Relaxed surfaces of Fe4Co2O9 (P-3c1)

Miller indices refer to the conventional cell with roughly a = 5.0 Å, c = 13.6 Å. A slab's termination, or an adsorbate's site, needn't be the most stable one. Unless it was free, the lattice is the bulk crystal's, which may come from another functional.

A (0001) slab (4 Co, 8 Fe and 18 O atoms), relaxed in r2SCAN:
30
Lattice="4.9256 0 0 -2.4628 4.2657 0 0 0 27.014" pbc="T T F"
O 1.711 0.159 7.904
O 3.932 1.403 7.904
O 1.745 2.704 7.904
Fe 0 2.844 8.456
Fe 0 0 8.551
Co 2.463 1.422 9.074
O 0.753 1.431 10.074
O -1.6 2.898 10.074
O 0.847 4.202 10.074
Co 0 2.844 11.144
Fe 0 0 11.376
O -0.724 1.531 12.34
O 1.499 2.873 12.34
O -0.775 4.127 12.34
Fe 2.463 1.422 13.151
Fe 0 2.844 13.862
O 3.237 0.138 14.674
O 0.964 1.393 14.674
O 3.187 2.734 14.674
Fe 0 0 15.637
Co 2.463 1.422 15.87
O 1.616 0.064 16.94
O 4.062 1.368 16.94
O 1.71 2.834 16.94
Co 0 2.844 17.94
Fe 0 0 18.463
Fe 2.463 1.422 18.558
O 0.718 1.562 19.11
O -1.47 2.863 19.11
O 0.751 4.107 19.11

A (01-12) slab (12 Co, 24 Fe and 54 O atoms), relaxed in r2SCAN:
90
Lattice="4.9256 0 0 0 16.0197 0 0 0 23.6663" pbc="T T F"
O 0.823 1.927 7.144
O 0.747 7.185 7.148
O 1.639 9.937 7.143
O 1.716 15.194 7.148
O 1.663 4.496 7.204
O 0.8 12.505 7.204
Fe 2.339 0.946 7.493
Fe 0.124 8.956 7.493
Fe 2.281 6.256 7.614
Fe 0.182 14.266 7.613
Co 0.106 3.604 7.66
Co 2.357 11.614 7.66
O 3.48 2.478 8.11
O 3.416 7.746 8.137
O 3.909 10.488 8.11
O 3.972 15.756 8.137
O 4.048 5.166 8.165
O 3.34 13.176 8.165
Fe 4.889 1.23 8.934
Fe 2.511 3.957 8.893
Co 4.897 6.73 8.897
Fe 2.499 9.24 8.934
Fe 4.877 11.967 8.893
Co 2.491 14.74 8.897
O 1.749 0.477 9.349
O 0.714 8.487 9.349
O 0.782 3.172 9.36
O 1.631 5.895 9.433
O 1.681 11.182 9.36
O 0.832 13.905 9.433
O 4.18 1.362 10.745
O 3.205 4.099 10.7
O 4.109 6.702 10.669
O 3.209 9.372 10.745
O 4.184 12.109 10.7
O 3.28 14.712 10.669
Fe 2.484 0.551 11.127
Fe 4.919 3.299 11.088
Co 2.45 5.863 11.149
Fe 4.905 8.561 11.127
Fe 2.469 11.309 11.088
Co 0.013 13.873 11.148
O 1.491 2.034 11.838
O 0.972 4.781 11.828
O 1.553 7.412 11.833
O 0.972 10.044 11.838
O 1.491 12.791 11.828
O 0.91 15.422 11.833
Co 0.013 0.953 12.518
Fe 4.905 6.264 12.539
Co 2.45 8.962 12.518
Fe 2.484 14.274 12.539
Fe 2.469 3.516 12.578
Fe 4.919 11.526 12.578
O 3.209 5.453 12.922
O 4.18 13.463 12.922
O 3.28 0.113 12.997
O 4.184 2.716 12.966
O 4.109 8.123 12.997
O 3.205 10.726 12.966
O 0.832 0.92 14.234
O 1.631 8.93 14.234
O 1.681 3.643 14.306
O 0.714 6.338 14.317
O 0.782 11.653 14.306
O 1.749 14.348 14.317
Fe 2.5 5.585 14.732
Fe 4.889 13.595 14.732
Co 2.491 0.085 14.769
Fe 4.877 2.858 14.773
Co 4.897 8.095 14.769
Fe 2.511 10.868 14.773
O 3.34 1.649 15.501
O 3.416 7.079 15.529
O 4.048 9.659 15.501
O 3.972 15.089 15.53
O 3.908 4.337 15.556
O 3.48 12.347 15.556
Co 2.357 3.212 16.006
Co 0.106 11.221 16.006
Fe 0.182 0.559 16.053
Fe 2.281 8.569 16.053
Fe 0.124 5.869 16.173
Fe 2.339 13.879 16.173
O 0.8 2.32 16.462
O 1.639 4.888 16.523
O 0.747 7.64 16.518
O 1.663 10.329 16.462
O 0.824 12.898 16.523
O 1.716 15.65 16.518

A (01-13) slab (16 Co, 32 Fe and 72 O atoms, net moment 4 μB), relaxed in r2SCAN:
120
Lattice="4.9256 0 0 -2.4628 18.6443 0 0 0 27.8397" pbc="T T F"
O 1.56 8.903 7.109
Fe 0.097 8.142 7.539
O 0.757 6.47 7.608
O -0.91 9.698 7.78
O 1.64 3.982 8.045
Co 2.39 5.719 8.134
O 3.382 7.355 8.346
O 0.721 1.311 8.608
Fe 0.114 3.122 8.58
Co 2.506 9.046 8.701
O 3.907 4.714 8.892
O 1.802 10.833 8.934
Fe 2.273 0.54 9.227
Fe 0.029 10.41 9.23
O -0.797 17.359 9.174
Fe -0.053 6.27 9.406
O 3.402 2.077 9.485
O 0.81 8.455 9.523
O -1.626 14.82 9.604
Co 2.576 16.58 9.784
Fe 2.468 3.728 9.938
O 1.591 18.192 9.993
O 1.647 5.669 10.052
O -0.678 12.051 10.089
Fe -0.083 13.995 10.142
Co -0.035 1.227 10.411
O 1.018 15.58 10.443
O 0.705 3.025 10.513
O 3.421 9.453 10.455
Fe 2.495 11.386 10.577
Fe 0.044 17.194 10.931
O 1.495 12.941 11.022
O 1.633 0.509 11.098
O -0.722 6.835 11.141
Co 0.035 8.61 11.254
O 0.899 10.325 11.533
Fe 2.448 14.528 11.513
O -1.677 16.474 11.543
O 3.193 4.175 11.728
Fe 2.455 6.135 11.651
Co 0.018 12.006 11.946
O -0.719 13.802 12.024
O 1.515 7.757 12.125
O 4.109 1.544 12.162
Fe -0.026 3.463 12.226
Fe 2.492 9.38 12.497
O 3.259 11.275 12.528
O 0.961 5.038 12.712
O 0.742 17.644 12.681
Co 2.451 0.817 12.787
O -0.756 8.599 13.011
Fe -0.014 6.625 13.128
O 1.555 2.465 13.177
O 1.708 14.969 13.243
Fe 2.455 16.943 13.215
Co 2.451 4.123 13.557
O 3.191 5.925 13.633
O 0.8 12.327 13.672
O -1.489 18.532 13.663
Fe 0.017 14.232 13.778
Fe -0.017 1.485 14.061
O 4.125 3.39 14.168
O 1.734 9.791 14.207
O -0.974 15.829 14.177
Co 2.475 11.593 14.283
O 3.217 0.747 14.596
Fe 0.007 17.418 14.624
Fe 0.014 9.092 14.712
O -1.555 13.251 14.663
O 0.756 7.117 14.828
O -0.961 10.679 15.128
Co 2.474 14.899 15.053
O 1.721 16.717 15.159
O 1.666 4.441 15.312
Fe 2.434 6.337 15.343
Fe 0.026 12.254 15.614
O 3.411 7.959 15.715
O 0.816 14.172 15.678
O 0.719 1.914 15.815
Co -0.018 3.71 15.894
O 1.733 11.542 16.111
Fe 2.47 9.581 16.189
Fe 2.477 1.189 16.327
O 4.026 5.391 16.307
O -0.786 17.886 16.296
Co -0.035 7.107 16.585
O 0.722 8.882 16.699
O -1.633 15.207 16.742
O 3.431 2.775 16.818
Fe 2.419 17.167 16.909
Fe 2.431 4.331 17.263
O -0.705 12.691 17.326
O 3.908 0.137 17.396
O 1.505 6.263 17.385
Co 0.035 14.489 17.429
Fe 0.083 1.721 17.697
O 0.678 3.665 17.75
O 3.278 10.048 17.787
O 0.872 16.169 17.846
Fe 2.458 11.988 17.902
Co -0.113 17.781 18.055
O 1.626 0.896 18.235
O -0.81 7.261 18.317
Fe 0.053 9.447 18.434
O 1.523 13.64 18.354
Fe -0.029 5.307 18.609
Fe 2.652 15.176 18.613
O -1.666 17.001 18.666
O 3.123 4.883 18.906
O 1.018 11.002 18.948
Co 2.42 6.671 19.139
O -0.721 14.405 19.232
Fe -0.114 12.594 19.26
O 1.543 8.362 19.493
Co 2.535 9.997 19.705
O 3.285 11.734 19.794
O 0.91 6.018 20.06
O -0.757 9.246 20.232
Fe -0.097 7.575 20.301
O 3.365 6.814 20.731

A (10-14) slab (16 Co, 32 Fe and 72 O atoms, net moment 4 μB), relaxed in r2SCAN:
120
Lattice="4.9256 0 0 0 21.7941 0 0 0 24.8283" pbc="T T F"
O 3.682 6.714 7.082
O 1.068 17.716 7.247
O 4.015 14.018 7.37
O 1.39 5.048 7.583
O 3.221 9.562 7.844
O 3.182 1.896 7.886
O 1.722 12.993 8.026
O 3.185 16.543 8.01
O 1.82 20.105 8.026
Fe 2.637 7.794 8.124
Fe 2.598 14.669 8.134
Fe 2.389 3.704 8.155
Fe 2.38 18.32 8.21
Fe 4.911 6.005 8.254
Co 2.522 11.304 8.304
Co 2.43 0.202 8.437
Fe 0.011 16.911 8.586
O 0.787 7.983 8.721
Fe 4.873 9.731 8.747
O 0.544 0.6 8.762
Co 4.709 2.342 8.814
O 4.325 11.712 8.821
Co 0.086 13.486 8.814
O 4.066 4.186 8.871
O 0.898 15.22 8.921
Fe 0.157 20.447 8.894
O 4.119 18.823 8.974
O 1.379 3.112 9.67
O 3.457 6.99 9.689
O 1.513 10.543 9.721
O 3.518 14.239 9.82
O 1.473 17.841 9.894
O 3.44 21.307 9.912
O 0.765 5.949 10.396
O 4.127 2.194 10.599
Co 0.015 7.719 10.646
O 4.128 9.474 10.554
O 0.795 13.201 10.604
O 4.186 16.852 10.671
O 0.835 20.335 10.735
Fe 4.882 4.281 10.752
Fe 0.012 11.462 10.789
Fe 4.902 0.446 10.935
Co 4.922 18.594 10.881
Fe 0.037 15.138 10.973
Fe 2.455 6.414 11.193
Fe 2.39 2.669 11.259
Co 2.439 10.008 11.326
Fe 2.512 13.606 11.321
Fe 2.469 17.284 11.423
O 3.158 4.619 11.523
O 1.67 8.269 11.464
O 3.203 11.816 11.523
Co 2.51 20.857 11.514
O 1.729 0.879 11.589
O 1.755 15.532 11.719
O 3.271 19.14 11.705
O 0.944 3.624 12.326
O 4.046 7.198 12.299
O 0.961 10.806 12.322
O 3.965 14.5 12.506
O 0.879 18.109 12.529
O 3.982 21.683 12.502
O 1.654 6.167 13.124
O 3.171 9.774 13.11
O 3.197 2.633 13.239
Co 2.416 4.45 13.315
O 1.722 13.491 13.305
O 1.767 20.687 13.306
Fe 2.456 8.023 13.405
O 3.256 17.037 13.364
Fe 2.413 11.701 13.508
Co 2.486 15.299 13.503
Fe 2.536 0.844 13.569
Fe 2.47 18.893 13.635
Fe 0.023 3.067 13.894
Co 0.004 6.712 13.947
Fe 4.888 10.168 13.856
Fe 4.913 13.844 14.039
O 4.091 4.972 14.093
Fe 0.044 21.026 14.077
O 0.799 1.318 14.23
O 0.739 8.455 14.157
O 4.131 12.105 14.224
Co 4.911 17.588 14.182
O 0.797 15.832 14.274
O 4.16 19.358 14.432
O 1.486 4 14.916
O 3.453 7.466 14.934
O 1.407 11.068 15.009
O 3.412 14.764 15.108
O 1.469 18.317 15.139
O 3.546 0.4 15.159
Fe 4.769 4.859 15.934
O 0.807 6.483 15.854
O 4.027 10.086 15.907
Co 0.217 1.171 16.014
Co 4.84 11.821 16.015
O 0.601 13.595 16.007
O 0.86 21.12 15.957
O 4.382 2.912 16.066
Fe 0.052 15.576 16.081
O 4.139 17.324 16.107
Fe 4.915 8.396 16.242
Co 2.496 3.311 16.392
Co 2.403 14.002 16.524
Fe 2.546 6.987 16.619
Fe 0.015 19.301 16.574
Fe 2.328 10.637 16.694
Fe 2.289 17.513 16.704
Fe 2.537 21.603 16.674
O 3.106 5.202 16.803
O 1.741 8.764 16.819
O 3.204 12.314 16.802
O 1.743 1.616 16.943
O 1.704 15.745 16.984
O 3.535 20.259 17.245
O 0.911 11.289 17.458
O 3.858 7.591 17.581
O 1.243 18.592 17.746
